Relaxed structures from a DFT study of the aqueous cleavage of the Ge-H bond of GeH(GeH3)2-H (a cluster model of germanium) by F⁻; 1 further explicit water

They can include metastable forms and fragments. Learned potentials proposed many of the starting structures.

The reactants' complex (1 F, 3 Ge, 10 H and 1 O atoms, charge -1, singlet), relaxed in B3LYP-D4 in a continuum of water:
15
pbc="F F F"
Ge 1.921 0.137 -1.386
Ge 1.022 -0.602 0.754
Ge -1.141 -1.677 0.446
H 0.889 0.605 1.708
F -2.261 1.784 1.926
O -1.362 2.42 -0.313
H 0.923 1.083 -2.088
H 3.258 0.889 -1.216
H 2.163 -1.073 -2.313
H 2.004 -1.6 1.408
H -0.957 -3.024 -0.286
H -2.074 -0.795 -0.408
H -1.837 -1.956 1.795
H -1.717 2.131 0.605
H -0.831 1.677 -0.632

The products' complex (1 F, 3 Ge, 10 H and 1 O atoms, charge -1, singlet), relaxed in B3LYP-D4 in a continuum of water:
15
pbc="F F F"
Ge -0.603 -2.057 0.161
Ge -0.01 0.098 1.129
Ge -0.341 2.11 -0.202
H 1.258 -0.624 -2.117
F -2.123 0.255 1.427
O 1.935 -0.034 0.999
H -1.57 -1.874 -1.032
H -1.323 -2.964 1.188
H 0.623 -2.845 -0.364
H 0.077 0.225 2.664
H -1.325 1.841 -1.365
H 0.97 2.646 -0.829
H -0.946 3.258 0.641
H 2.197 -0.124 0.071
H 1.18 0.088 -2.373

A reactant or product on its own (1 F, 2 H and 1 O atoms, charge -1, singlet), relaxed in B3LYP-D4 in a continuum of water:
4
pbc="F F F"
O 0.815 0.036 -0.227
F -1.344 0.288 1.003
H -0.082 0.128 0.262
H 0.612 -0.452 -1.038
